Relaxed structures: P4/nmm PrOI(001) on R-3m RbNdS2(10-14)

9 cells of PrOI(001) on 4 of RbNdS2(10-14), with [010] along [4-40-1]; the film is strained by +3.9% and −3.6% in the plane and +0.5% along its normal. The learned potential PET-MAD placed the film on the substrate, for up to three pairs of terminations. DFT then relaxed up to 6 Å on each side of the interface, with the rest of the substrate held and the rest of the film rigid, and the same atoms of each slab alone.

The interface (36 I, 24 Nd, 36 O, 36 Pr, 24 Rb and 48 S atoms), relaxed in r2SCAN+rVV10:
204
Lattice="8.3916 9.0447 0 -8.3916 9.0447 0 0 0 48" pbc="T T F"
S 0.003 1.717 6.521
Rb -6.288 8.158 6.532
Rb -2.093 8.158 6.532
Rb 2.103 8.158 6.532
Rb 6.299 8.158 6.532
S -4.193 10.762 6.521
S 0.003 10.762 6.521
S 4.198 10.762 6.521
Nd -2.098 3.547 6.832
Nd 2.098 3.547 6.832
Nd -2.098 12.592 6.832
Nd 2.098 12.592 6.832
S -4.194 5.561 6.882
S 0.001 5.561 6.882
S 4.197 5.561 6.882
S 0.001 14.605 6.882
S -2.098 3.72 9.636
S 2.098 3.72 9.636
S -2.098 12.765 9.636
S 2.098 12.765 9.636
Rb 0.002 1.155 9.785
Nd -4.197 5.734 9.764
Nd -0.001 5.734 9.764
Nd 4.195 5.734 9.764
Rb -4.194 10.2 9.785
Rb 0.002 10.2 9.785
Rb 4.197 10.2 9.785
Nd -0.001 14.779 9.764
S -6.295 7.674 9.961
S -2.099 7.674 9.961
S 2.097 7.674 9.961
S 6.293 7.674 9.961
S -4.196 5.791 12.703
S 0 5.791 12.703
S 4.196 5.791 12.703
S 0 14.835 12.703
Rb -2.098 3.205 12.909
Rb 2.098 3.205 12.909
Nd -6.294 7.728 12.909
Nd -2.098 7.728 12.909
Nd 2.098 7.728 12.909
Nd 6.294 7.728 12.909
Rb -2.098 12.25 12.909
Rb 2.098 12.25 12.909
S 0 0.62 13.115
S -4.196 9.665 13.115
S 0 9.665 13.115
S 4.196 9.665 13.115
S -6.294 7.737 15.772
S -2.098 7.737 15.772
S 2.098 7.737 15.772
S 6.294 7.737 15.772
Nd 0 0.629 15.977
Rb -4.196 5.152 15.977
Rb 0 5.152 15.977
Rb 4.196 5.152 15.977
Nd -4.196 9.674 15.977
Nd 0 9.674 15.977
Nd 4.196 9.674 15.977
Rb 0 14.196 15.977
S -2.098 2.567 16.183
S 2.098 2.567 16.183
S -2.098 11.611 16.183
S 2.098 11.611 16.183
S -0.001 0.648 18.869
S -4.196 9.696 18.87
S 0.001 9.696 18.87
S 4.199 9.693 18.869
Rb -6.295 7.148 19.046
Rb 2.101 7.148 19.047
Rb 6.295 7.136 19.04
Nd -2.097 2.549 19.067
Nd 2.102 2.554 19.07
Rb -2.097 7.157 19.05
Nd -2.097 11.606 19.071
Nd 2.096 11.598 19.07
S -4.191 4.538 19.186
S -0.003 4.538 19.186
S 4.191 4.533 19.194
S 0.007 13.578 19.194
S -2.097 2.702 21.926
S 2.085 2.7 21.922
Nd -4.188 4.684 21.907
Nd -0.006 4.684 21.907
Nd 4.187 4.669 21.936
S -2.096 11.748 21.915
S 2.113 11.744 21.922
Nd 0.011 13.713 21.936
Rb -0.009 0.083 22.297
S -2.097 6.506 22.3
S 2.095 6.487 22.281
Rb 4.208 9.128 22.296
Rb -4.19 9.155 22.32
Rb -0.004 9.155 22.322
S -2.096 15.508 22.258
S 2.103 15.532 22.281
I 3.547 4.607 25.725
I 0.68 13.652 25.726
I 0.729 1.616 25.76
I -2.081 4.59 25.773
I -4.88 7.621 25.789
I 0.716 7.623 25.789
I 6.31 7.696 25.793
I -2.082 10.603 25.754
I 3.499 10.662 25.76
Pr 0.714 4.619 27.663
Pr -2.082 7.632 27.661
Pr 3.516 7.639 27.664
Pr -4.873 10.642 27.665
Pr 0.709 10.642 27.665
Pr 6.31 10.648 27.665
Pr -2.082 13.664 27.658
Pr 3.513 13.664 27.663
Pr 0.712 16.683 27.663
O -0.68 3.112 28.848
O 2.118 3.113 28.836
O -3.483 6.123 28.848
O -0.681 6.123 28.848
O 2.117 6.123 28.839
O 4.911 6.124 28.841
O -6.279 9.142 28.847
O 2.115 9.142 28.847
O -3.479 12.156 28.84
O -0.685 12.156 28.84
O 2.11 12.157 28.837
O 4.907 12.156 28.848
O -0.683 15.169 28.842
O 2.11 15.168 28.839
O -3.479 9.14 28.855
O -0.685 9.141 28.855
O 4.908 9.144 28.856
O 7.711 9.144 28.856
Pr 0.715 1.605 30.022
Pr -2.082 4.619 30.022
Pr 3.512 4.619 30.022
Pr -4.879 7.634 30.022
Pr 0.715 7.634 30.022
Pr 6.31 7.634 30.022
Pr -2.082 10.649 30.022
Pr 3.512 10.649 30.022
Pr 0.715 13.664 30.022
I 0.715 4.611 31.904
I -2.082 7.626 31.904
I 3.512 7.626 31.904
I -4.88 10.641 31.904
I 0.715 10.641 31.904
I 6.309 10.641 31.904
I -2.082 13.656 31.904
I 3.512 13.656 31.904
I 0.715 16.671 31.904
I 0.713 1.601 35.088
I -2.084 4.616 35.088
I 3.511 4.616 35.088
I -4.881 7.631 35.088
I 0.713 7.631 35.088
I 6.308 7.631 35.088
I -2.084 10.646 35.088
I 3.511 10.646 35.088
I 0.713 13.661 35.088
Pr 0.715 4.619 36.973
Pr -2.082 7.634 36.973
Pr 3.512 7.634 36.973
Pr -4.879 10.649 36.973
Pr 0.715 10.649 36.973
Pr 6.309 10.649 36.973
Pr -2.082 13.664 36.973
Pr 3.512 13.664 36.973
Pr 0.715 16.679 36.973
O -0.684 3.107 38.183
O 2.115 3.107 38.187
O -3.481 6.122 38.183
O -0.683 6.122 38.187
O 2.113 6.122 38.183
O 4.912 6.122 38.187
O -6.278 9.137 38.183
O -3.48 9.137 38.187
O -0.684 9.137 38.183
O 2.115 9.137 38.187
O 4.91 9.137 38.183
O 7.709 9.137 38.187
O -3.481 12.152 38.183
O -0.683 12.152 38.187
O 2.113 12.152 38.183
O 4.912 12.152 38.187
O -0.684 15.166 38.183
O 2.115 15.166 38.187
Pr 0.713 1.599 39.39
Pr -2.084 4.614 39.39
Pr 3.51 4.614 39.39
Pr -4.881 7.629 39.39
Pr 0.713 7.629 39.39
Pr 6.308 7.629 39.39
Pr -2.084 10.644 39.39
Pr 3.511 10.644 39.39
Pr 0.713 13.659 39.39
I 0.713 4.608 41.334
I -2.084 7.623 41.334
I 3.51 7.623 41.334
I -4.881 10.637 41.334
I 0.713 10.637 41.334
I 6.307 10.637 41.334
I -2.084 13.652 41.334
I 3.51 13.652 41.334
I 0.713 16.667 41.334

The strained slab of P4/nmm PrOI(001) alone (36 I, 36 O and 36 Pr atoms), relaxed in r2SCAN+rVV10:
108
Lattice="8.3916 9.0447 0 -8.3916 9.0447 0 0 0 28.8" pbc="T T F"
I 0.715 1.611 6.666
I -2.082 4.626 6.666
I 3.512 4.626 6.666
I -4.879 7.641 6.666
I 0.715 7.641 6.666
I 6.31 7.641 6.666
I -2.082 10.656 6.666
I 3.512 10.656 6.666
I 0.716 13.671 6.666
Pr 0.715 4.629 8.566
Pr -2.082 7.644 8.566
Pr 3.512 7.644 8.566
Pr -4.879 10.659 8.566
Pr 0.715 10.659 8.566
Pr 6.31 10.659 8.566
Pr -2.082 13.674 8.566
Pr 3.512 13.674 8.566
Pr 0.715 16.689 8.566
O -0.683 3.121 9.745
O 2.113 3.121 9.745
O -3.48 6.136 9.745
O -0.684 6.136 9.745
O 2.114 6.136 9.745
O 4.911 6.136 9.745
O -6.277 9.151 9.745
O -3.481 9.151 9.745
O -0.683 9.151 9.745
O 2.113 9.151 9.745
O 4.912 9.151 9.745
O 7.708 9.151 9.745
O -3.48 12.166 9.745
O -0.684 12.166 9.745
O 2.114 12.166 9.745
O 4.911 12.166 9.745
O -0.683 15.181 9.745
O 2.113 15.181 9.745
Pr 0.715 1.614 10.925
Pr -2.082 4.629 10.925
Pr 3.513 4.629 10.925
Pr -4.879 7.644 10.925
Pr 0.715 7.644 10.925
Pr 6.31 7.644 10.925
Pr -2.082 10.659 10.925
Pr 3.513 10.659 10.925
Pr 0.715 13.674 10.925
I 0.715 4.621 12.807
I -2.082 7.636 12.807
I 3.512 7.636 12.807
I -4.88 10.651 12.807
I 0.715 10.651 12.807
I 6.309 10.651 12.807
I -2.082 13.665 12.807
I 3.512 13.665 12.807
I 0.715 16.68 12.807
I 0.714 1.611 15.991
I -2.084 4.626 15.991
I 3.511 4.626 15.991
I -4.881 7.641 15.991
I 0.714 7.641 15.991
I 6.308 7.641 15.991
I -2.084 10.655 15.991
I 3.511 10.655 15.991
I 0.714 13.67 15.991
Pr 0.715 4.629 17.876
Pr -2.082 7.644 17.876
Pr 3.512 7.644 17.876
Pr -4.879 10.659 17.876
Pr 0.715 10.659 17.876
Pr 6.31 10.659 17.876
Pr -2.082 13.674 17.876
Pr 3.512 13.674 17.876
Pr 0.715 16.689 17.876
O -0.684 3.117 19.086
O 2.115 3.117 19.09
O -3.481 6.131 19.086
O -0.682 6.132 19.09
O 2.113 6.131 19.086
O 4.912 6.132 19.09
O -6.278 9.146 19.086
O -3.48 9.146 19.09
O -0.684 9.146 19.086
O 2.115 9.146 19.09
O 4.911 9.146 19.086
O 7.709 9.146 19.09
O -3.481 12.161 19.086
O -0.682 12.161 19.09
O 2.113 12.161 19.086
O 4.912 12.161 19.09
O -0.684 15.176 19.086
O 2.115 15.176 19.09
Pr 0.713 1.609 20.293
Pr -2.084 4.624 20.293
Pr 3.511 4.624 20.293
Pr -4.881 7.639 20.293
Pr 0.713 7.639 20.293
Pr 6.308 7.639 20.293
Pr -2.084 10.654 20.293
Pr 3.511 10.654 20.293
Pr 0.713 13.669 20.293
I 0.713 4.617 22.237
I -2.084 7.632 22.237
I 3.51 7.632 22.237
I -4.881 10.647 22.237
I 0.713 10.647 22.237
I 6.308 10.647 22.237
I -2.084 13.662 22.237
I 3.51 13.662 22.237
I 0.713 16.677 22.237
